Relaxed structures from a DFT study of (di-sec-butylamino)silane adsorbed on bare Cu(111)

They can include metastable forms and reference structures, such as a clean host or a free molecule. Learned potentials proposed many of the starting structures, and made any amorphous part.

A slab (C8Cu64H21NSi), relaxed in r2SCAN+rVV10 with the first 32 atoms held:
95
Lattice="10.07 0 0 -5.035 8.7209 0 0 0 27" pbc="T T F"
Cu 0 1.454 5
Cu 2.518 1.454 5
Cu 5.035 1.454 5
Cu 7.553 1.454 5
Cu -1.259 3.634 5
Cu 1.259 3.634 5
Cu 3.776 3.634 5
Cu 6.294 3.634 5
Cu -2.518 5.814 5
Cu 0 5.814 5
Cu 2.518 5.814 5
Cu 5.035 5.814 5
Cu -3.776 7.994 5
Cu -1.259 7.994 5
Cu 1.259 7.994 5
Cu 3.776 7.994 5
Cu 1.259 0.727 7.056
Cu 3.776 0.727 7.056
Cu 6.294 0.727 7.056
Cu 8.811 0.727 7.056
Cu 0 2.907 7.056
Cu 2.518 2.907 7.056
Cu 5.035 2.907 7.056
Cu 7.553 2.907 7.056
Cu -1.259 5.087 7.056
Cu 1.259 5.087 7.056
Cu 3.776 5.087 7.056
Cu 6.294 5.087 7.056
Cu -2.518 7.267 7.056
Cu 0 7.267 7.056
Cu 2.518 7.267 7.056
Cu 5.035 7.267 7.056
Cu 2.482 0.023 9.083
Cu 5 0.018 9.08
Cu 7.527 0.015 9.11
Cu 10.023 0.022 9.101
Cu 1.223 2.202 9.09
Cu 3.738 2.202 9.085
Cu 6.254 2.201 9.088
Cu 8.777 2.196 9.102
Cu -0.031 4.383 9.101
Cu 2.478 4.392 9.107
Cu 4.994 4.392 9.105
Cu 7.518 4.382 9.094
Cu -1.296 6.565 9.091
Cu 1.235 6.555 9.113
Cu 3.732 6.568 9.144
Cu 6.247 6.561 9.104
Cu -0.045 1.502 11.123
Cu 2.467 1.481 11.118
Cu 4.985 1.474 11.111
Cu 7.49 1.512 11.12
Cu 3.731 3.63 11.1
Cu -1.31 3.665 11.135
Cu 1.195 3.652 11.123
Cu 6.255 3.658 11.114
Cu -2.562 5.838 11.121
Cu -0.079 5.839 11.118
Cu -3.795 8.037 11.095
Cu -1.308 8.027 11.121
Cu 1.176 8.039 11.115
Cu 2.446 5.826 11.201
Cu 5.013 5.832 11.169
Cu 3.733 8.059 11.191
H 2.38 5.521 12.794
H 3.912 8.365 12.765
Si 3.209 6.905 13.167
H 3.849 3.646 13.339
H -2.934 5.813 13.431
H 5.582 3.809 13.596
H -4.284 7.839 13.572
H -1.876 8.11 13.814
N 4.582 6.206 13.997
C 4.622 3.726 14.123
H 2.161 7.485 14.058
H 4.895 1.599 14.352
C -3.019 6.356 14.387
H -0.891 6.755 14.357
C 5.709 7.092 14.376
C -1.826 7.29 14.54
C 4.395 5.03 14.889
C 4.606 2.459 14.963
H 2.219 4.859 14.963
H -2.992 5.593 15.172
H 3.615 2.252 15.371
H -1.769 7.729 15.539
C 3.062 5.038 15.636
H 5.18 5.093 15.649
H 4.485 8.384 15.61
C 5.433 7.844 15.676
H 5.311 2.528 15.796
H -3.85 8.572 15.88
H 2.903 5.993 16.139
H 3.051 4.251 16.392
H 5.379 7.161 16.528

A slab (C8Cu64H21NSi), relaxed in r2SCAN+rVV10 with the first 32 atoms held:
95
Lattice="10.07 0 0 -5.035 8.7209 0 0 0 27" pbc="T T F"
Cu 0 1.454 5
Cu 2.518 1.454 5
Cu 5.035 1.454 5
Cu 7.553 1.454 5
Cu -1.259 3.634 5
Cu 1.259 3.634 5
Cu 3.776 3.634 5
Cu 6.294 3.634 5
Cu -2.518 5.814 5
Cu 0 5.814 5
Cu 2.518 5.814 5
Cu 5.035 5.814 5
Cu -3.776 7.994 5
Cu -1.259 7.994 5
Cu 1.259 7.994 5
Cu 3.776 7.994 5
Cu 1.259 0.727 7.056
Cu 3.776 0.727 7.056
Cu 6.294 0.727 7.056
Cu 8.811 0.727 7.056
Cu 0 2.907 7.056
Cu 2.518 2.907 7.056
Cu 5.035 2.907 7.056
Cu 7.553 2.907 7.056
Cu -1.259 5.087 7.056
Cu 1.259 5.087 7.056
Cu 3.776 5.087 7.056
Cu 6.294 5.087 7.056
Cu -2.518 7.267 7.056
Cu 0 7.267 7.056
Cu 2.518 7.267 7.056
Cu 5.035 7.267 7.056
Cu 2.48 0.023 9.086
Cu 5.009 0.014 9.111
Cu 7.505 0.017 9.114
Cu 10.029 0.02 9.091
Cu 1.222 2.199 9.085
Cu 3.737 2.198 9.088
Cu 6.255 2.197 9.097
Cu 8.775 2.202 9.091
Cu -0.034 4.38 9.092
Cu 2.478 4.391 9.105
Cu 4.995 4.378 9.095
Cu 7.516 4.382 9.098
Cu -1.295 6.565 9.089
Cu 1.227 6.569 9.137
Cu 3.729 6.557 9.109
Cu 6.257 6.564 9.089
Cu -0.052 1.484 11.118
Cu 2.462 1.48 11.122
Cu 4.978 1.498 11.125
Cu 7.509 1.516 11.112
Cu 1.191 3.635 11.11
Cu 3.732 3.645 11.123
Cu -1.313 3.665 11.13
Cu 6.246 3.666 11.134
Cu -2.573 5.841 11.129
Cu -0.094 5.825 11.11
Cu 5.014 5.833 11.105
Cu -3.826 8.025 11.12
Cu -1.338 8.022 11.113
Cu 3.747 8.037 11.12
Cu 2.472 5.82 11.184
Cu 1.198 8.047 11.215
H 2.57 5.456 12.745
H 1.098 8.284 12.816
Si 1.865 6.876 13.211
H 4.53 6.118 13.444
H -4.445 8.337 13.568
H 7.399 1.386 13.739
H 0.708 6.269 13.932
H 9.142 1.236 13.978
N 3.138 7.433 14.237
H 3.882 3.937 14.441
C 4.421 6.714 14.366
H -3.528 7.052 14.358
C 5.627 7.644 14.418
C 8.178 1.196 14.487
H 0.76 8.548 15.08
H 8.137 2.008 15.217
H 2.507 4.779 15.154
C 2.921 8.565 15.166
C 3.552 4.503 15.318
H -4.401 8.232 15.338
C 4.435 5.723 15.537
H 5.469 5.394 15.687
C 1.546 8.53 15.845
H 3.664 8.457 15.964
H 3.581 3.833 16.179
H 1.465 6.403 16.267
H 6.468 0.747 16.398
H 4.144 6.25 16.453
C 1.346 7.354 16.786
H 0.348 7.37 17.227
H 2.072 7.382 17.602

A slab (C8Cu64H21NSi), relaxed in r2SCAN+rVV10 with the first 32 atoms held:
95
Lattice="10.07 0 0 -5.035 8.7209 0 0 0 27" pbc="T T F"
Cu 0 1.454 5
Cu 2.518 1.454 5
Cu 5.035 1.454 5
Cu 7.553 1.454 5
Cu -1.259 3.634 5
Cu 1.259 3.634 5
Cu 3.776 3.634 5
Cu 6.294 3.634 5
Cu -2.518 5.814 5
Cu 0 5.814 5
Cu 2.518 5.814 5
Cu 5.035 5.814 5
Cu -3.776 7.994 5
Cu -1.259 7.994 5
Cu 1.259 7.994 5
Cu 3.776 7.994 5
Cu 1.259 0.727 7.056
Cu 3.776 0.727 7.056
Cu 6.294 0.727 7.056
Cu 8.811 0.727 7.056
Cu 0 2.907 7.056
Cu 2.518 2.907 7.056
Cu 5.035 2.907 7.056
Cu 7.553 2.907 7.056
Cu -1.259 5.087 7.056
Cu 1.259 5.087 7.056
Cu 3.776 5.087 7.056
Cu 6.294 5.087 7.056
Cu -2.518 7.267 7.056
Cu 0 7.267 7.056
Cu 2.518 7.267 7.056
Cu 5.035 7.267 7.056
Cu 2.481 0.022 9.098
Cu 4.998 0.022 9.095
Cu 7.514 0.022 9.098
Cu 10.033 0.02 9.099
Cu 1.222 2.203 9.096
Cu 3.739 2.203 9.095
Cu 6.257 2.203 9.098
Cu 8.772 2.204 9.097
Cu -0.038 4.384 9.096
Cu 2.481 4.383 9.093
Cu 4.998 4.382 9.093
Cu 7.515 4.383 9.098
Cu -1.296 6.563 9.097
Cu 1.221 6.563 9.096
Cu 3.739 6.562 9.097
Cu 6.256 6.562 9.096
Cu -0.048 1.482 11.117
Cu 2.474 1.484 11.126
Cu 4.985 1.479 11.122
Cu 7.505 1.48 11.128
Cu -1.305 3.667 11.126
Cu 1.213 3.667 11.119
Cu 3.728 3.665 11.122
Cu 6.244 3.666 11.125
Cu -2.564 5.843 11.128
Cu -0.047 5.846 11.129
Cu 2.467 5.84 11.127
Cu 4.988 5.838 11.124
Cu -3.819 8.018 11.127
Cu -1.303 8.022 11.13
Cu 1.208 8.021 11.128
Cu 3.726 8.018 11.126
H -0.096 1.397 13.522
H 7.742 1.521 13.499
H 2.401 1.511 13.6
H -0.67 3.566 13.56
H 3.746 7.835 13.609
H -3.802 8.113 13.552
H 6.25 3.506 13.774
H 5.313 2.028 13.959
H 1.666 2.949 14.331
H 4.597 6.476 14.348
C 1.784 1.869 14.438
C 6.119 2.619 14.404
H -1.909 4.487 14.411
C 4.393 7.545 14.45
C 0.435 1.152 14.461
C 7.397 1.799 14.511
C -4.394 8.354 14.453
C -1.081 3.79 14.554
H 7.193 0.857 15.029
H -0.303 4.296 15.129
C 8.533 2.512 15.255
H -3.766 8.067 15.303
H 2.341 1.67 15.358
H 5.781 2.956 15.388
H 3.82 7.702 15.366
N -0.423 1.601 15.562
H 8.115 2.812 16.229
Si 0.022 1.487 17.218
H 1.057 0.438 17.38
H 0.56 2.758 17.789
H 8.891 1.135 18.022

The free adsorbate (C8H21NSi), relaxed in r2SCAN+rVV10:
31
C8H21NSi
Si -1.763 1.029 -1.573
H -2.745 1.967 -0.948
H -1.108 1.772 -2.68
H -2.544 -0.109 -2.118
C 3.119 1.597 -0.202
C 1.927 0.668 -0.395
C 0.569 1.346 -0.179
C 0.419 1.948 1.219
N -0.538 0.444 -0.524
C -0.71 -0.755 0.31
C -2.041 -0.743 1.06
C -0.515 -2.029 -0.52
C -0.514 -3.311 0.303
H 3.227 1.912 0.837
H 3.018 2.497 -0.814
H 4.047 1.103 -0.491
H 1.932 0.265 -1.411
H 2.018 -0.19 0.281
H 0.518 2.176 -0.896
H 1.174 2.713 1.404
H 0.524 1.186 1.996
H -0.563 2.411 1.327
H 0.086 -0.739 1.062
H -2.881 -0.821 0.364
H -2.153 0.184 1.624
H -2.114 -1.578 1.759
H 0.433 -1.93 -1.055
H -1.297 -2.074 -1.285
H -1.49 -3.514 0.745
H 0.214 -3.254 1.116
H -0.251 -4.17 -0.315

A slab (C8Cu64H21NSi), relaxed in rev-vdW-DF2 with the first 32 atoms held:
95
Lattice="10.204 0 0 -5.102 8.8369 0 0 0 27.3591" pbc="T T F"
Cu 0 1.473 5.066
Cu 2.551 1.473 5.066
Cu 5.102 1.473 5.066
Cu 7.653 1.473 5.066
Cu -1.276 3.682 5.066
Cu 1.276 3.682 5.066
Cu 3.826 3.682 5.066
Cu 6.378 3.682 5.066
Cu -2.551 5.891 5.066
Cu 0 5.891 5.066
Cu 2.551 5.891 5.066
Cu 5.102 5.891 5.066
Cu -3.826 8.1 5.066
Cu -1.276 8.1 5.066
Cu 1.276 8.1 5.066
Cu 3.826 8.1 5.066
Cu 1.276 0.737 7.15
Cu 3.826 0.737 7.15
Cu 6.378 0.737 7.15
Cu 8.928 0.737 7.15
Cu 0 2.946 7.15
Cu 2.551 2.946 7.15
Cu 5.102 2.946 7.15
Cu 7.653 2.946 7.15
Cu -1.276 5.155 7.15
Cu 1.276 5.155 7.15
Cu 3.826 5.155 7.15
Cu 6.378 5.155 7.15
Cu -2.551 7.364 7.15
Cu 0 7.364 7.15
Cu 2.552 7.364 7.15
Cu 5.102 7.364 7.15
Cu 2.516 0.024 9.2
Cu 5.066 0.02 9.197
Cu 7.629 0.015 9.231
Cu 10.157 0.021 9.223
Cu 1.241 2.231 9.208
Cu 3.789 2.229 9.202
Cu 6.34 2.229 9.206
Cu 8.895 2.226 9.221
Cu -0.031 4.44 9.22
Cu 5.063 4.446 9.217
Cu 7.62 4.439 9.212
Cu 2.512 4.451 9.227
Cu 1.253 6.642 9.233
Cu 6.335 6.649 9.215
Cu -1.311 6.651 9.208
Cu 3.782 6.655 9.259
Cu 3.786 3.679 11.243
Cu -3.844 8.14 11.241
Cu -0.043 1.519 11.27
Cu 2.503 1.5 11.269
Cu 5.053 1.496 11.262
Cu 7.593 1.531 11.268
Cu -1.324 3.713 11.285
Cu 1.216 3.701 11.269
Cu 6.34 3.706 11.263
Cu -2.594 5.916 11.268
Cu -0.078 5.915 11.267
Cu 2.486 5.906 11.343
Cu 5.087 5.906 11.291
Cu -1.324 8.133 11.267
Cu 1.191 8.148 11.256
Cu 3.785 8.156 11.336
H 3.936 8.437 12.944
H 2.411 5.64 12.968
Si 3.208 7.019 13.376
H 3.855 3.748 13.586
H -3.092 5.92 13.693
H -4.429 7.961 13.82
H 5.589 3.957 13.867
H -1.982 8.197 14.074
H 2.108 7.625 14.2
N 4.551 6.34 14.27
C 4.62 3.851 14.386
H 4.932 1.719 14.626
C 5.691 7.218 14.638
C -3.175 6.464 14.655
H -1.029 6.821 14.662
C -1.963 7.381 14.818
H 2.162 4.974 15.138
C 4.629 2.584 15.236
C 4.349 5.155 15.151
H -3.163 5.696 15.447
H 3.637 2.358 15.655
H -1.916 7.837 15.818
C 2.984 5.148 15.85
H 5.111 5.224 15.946
C 5.419 7.991 15.934
H 4.472 8.548 15.857
H 5.342 2.67 16.072
H -3.984 8.716 16.138
H 2.801 6.103 16.363
H 2.944 4.346 16.601
H 5.35 7.314 16.8

A slab (C8Cu64H21NSi), relaxed in vdW-DF2 with the first 32 atoms held:
95
Lattice="10.6168 0 0 -5.3084 9.1944 0 0 0 28.4661" pbc="T T F"
Cu 0 1.533 5.271
Cu 2.655 1.533 5.271
Cu 5.308 1.533 5.271
Cu 7.963 1.533 5.271
Cu -1.327 3.831 5.271
Cu 1.327 3.831 5.271
Cu 3.981 3.831 5.271
Cu 6.636 3.831 5.271
Cu -2.655 6.13 5.271
Cu 0 6.13 5.271
Cu 2.655 6.13 5.271
Cu 5.308 6.13 5.271
Cu -3.981 8.428 5.271
Cu -1.327 8.428 5.271
Cu 1.327 8.428 5.271
Cu 3.981 8.428 5.271
Cu 1.327 0.766 7.439
Cu 3.981 0.766 7.439
Cu 6.636 0.766 7.439
Cu 9.289 0.766 7.439
Cu 0 3.065 7.439
Cu 2.655 3.065 7.439
Cu 5.308 3.065 7.439
Cu 7.963 3.065 7.439
Cu -1.327 5.363 7.439
Cu 1.327 5.363 7.439
Cu 3.981 5.363 7.439
Cu 6.636 5.363 7.439
Cu -2.655 7.662 7.439
Cu 0 7.662 7.439
Cu 2.655 7.662 7.439
Cu 5.308 7.662 7.439
Cu 2.631 0.014 9.585
Cu 5.285 0.011 9.583
Cu 7.94 0.012 9.591
Cu 10.591 0.014 9.59
Cu 1.303 2.311 9.589
Cu 3.957 2.308 9.587
Cu 6.612 2.308 9.586
Cu 9.266 2.311 9.589
Cu -0.024 4.609 9.589
Cu 2.627 4.609 9.587
Cu 5.284 4.608 9.583
Cu 7.94 4.609 9.586
Cu -1.35 6.909 9.587
Cu 1.302 6.908 9.587
Cu 3.955 6.91 9.591
Cu 6.613 6.91 9.584
Cu -0.024 1.546 11.748
Cu 2.629 1.544 11.748
Cu 5.284 1.539 11.737
Cu 7.938 1.544 11.746
Cu -1.351 3.842 11.747
Cu 1.3 3.842 11.748
Cu 3.951 3.839 11.728
Cu 6.614 3.839 11.73
Cu -2.68 6.14 11.734
Cu -0.025 6.141 11.743
Cu 2.625 6.138 11.741
Cu 5.288 6.139 11.724
Cu -4.002 8.443 11.735
Cu -1.351 8.442 11.738
Cu 1.301 8.439 11.741
Cu 3.959 8.442 11.752
H -3.001 6.183 14.414
H 6.055 4.016 14.511
H 4.253 8.127 14.566
H 5.492 1.638 14.781
H 4.322 3.885 14.752
H 2.964 6.084 14.857
H -0.688 6.895 14.889
H -1.736 8.308 15.038
C 5.291 3.756 15.252
C -2.736 6.404 15.455
Si 3.917 7.022 15.501
C -1.503 7.33 15.476
H -4.177 7.972 15.646
C 5.469 2.282 15.666
H -2.477 5.446 15.921
N 5.396 6.186 15.889
C -3.993 7.008 16.138
H 6.411 2.134 16.205
H 4.654 1.931 16.305
C 5.403 4.779 16.414
H -1.128 7.495 16.488
H 3.205 7.638 16.661
H 6.377 4.621 16.886
H 3.319 4.615 17.088
C 4.329 4.551 17.505
C -3.772 7.294 17.646
H -2.95 7.996 17.797
H 4.435 3.563 17.957
H 5.944 7.728 18.086
H -3.532 6.377 18.192
H 4.42 5.297 18.298

The free adsorbate (C8H21NSi), relaxed in rev-vdW-DF2:
31
C8H21NSi
Si -0.871 2.165 -0.09
H -2.252 2.429 -0.623
H -0.852 2.662 1.318
H 0.086 2.95 -0.92
C 0.504 -0.342 2.795
C -0.198 -1.197 1.744
C -1.144 -0.383 0.844
C -2.177 -1.28 0.15
N -0.404 0.5 -0.086
C 0.259 -0.142 -1.24
C -0.545 -0.002 -2.541
C 1.695 0.364 -1.458
C 2.636 0.141 -0.28
H -0.222 0.058 3.519
H 1.014 0.513 2.33
H 1.252 -0.921 3.354
H 0.543 -1.714 1.111
H -0.78 -1.99 2.241
H -1.709 0.292 1.516
H -2.764 -1.83 0.9
H -1.695 -2.025 -0.502
H -2.871 -0.686 -0.46
H 0.334 -1.217 -1
H -0.6 1.055 -2.848
H -1.571 -0.374 -2.425
H -0.066 -0.559 -3.36
H 1.663 1.436 -1.714
H 2.092 -0.15 -2.35
H 2.693 -0.926 -0.01
H 2.297 0.692 0.607
H 3.654 0.479 -0.519

The free adsorbate (C8H21NSi), relaxed in vdW-DF2:
31
C8H21NSi
Si -0.867 2.192 -0.082
H -2.231 2.479 -0.614
H -0.847 2.675 1.318
H 0.098 2.961 -0.899
C 0.519 -0.381 2.814
C -0.212 -1.222 1.751
C -1.166 -0.388 0.853
C -2.221 -1.286 0.16
N -0.424 0.509 -0.093
C 0.263 -0.143 -1.253
C -0.543 -0.028 -2.573
C 1.709 0.378 -1.476
C 2.659 0.204 -0.278
H -0.193 0.043 3.528
H 1.065 0.445 2.357
H 1.232 -0.99 3.375
H 0.513 -1.746 1.12
H -0.801 -1.999 2.251
H -1.72 0.281 1.525
H -2.809 -1.818 0.911
H -1.754 -2.035 -0.485
H -2.904 -0.688 -0.447
H 0.347 -1.206 -1.007
H -0.612 1.016 -2.894
H -1.556 -0.413 -2.458
H -0.052 -0.588 -3.373
H 1.674 1.432 -1.766
H 2.117 -0.162 -2.338
H 2.704 -0.84 0.045
H 2.337 0.804 0.574
H 3.672 0.514 -0.545
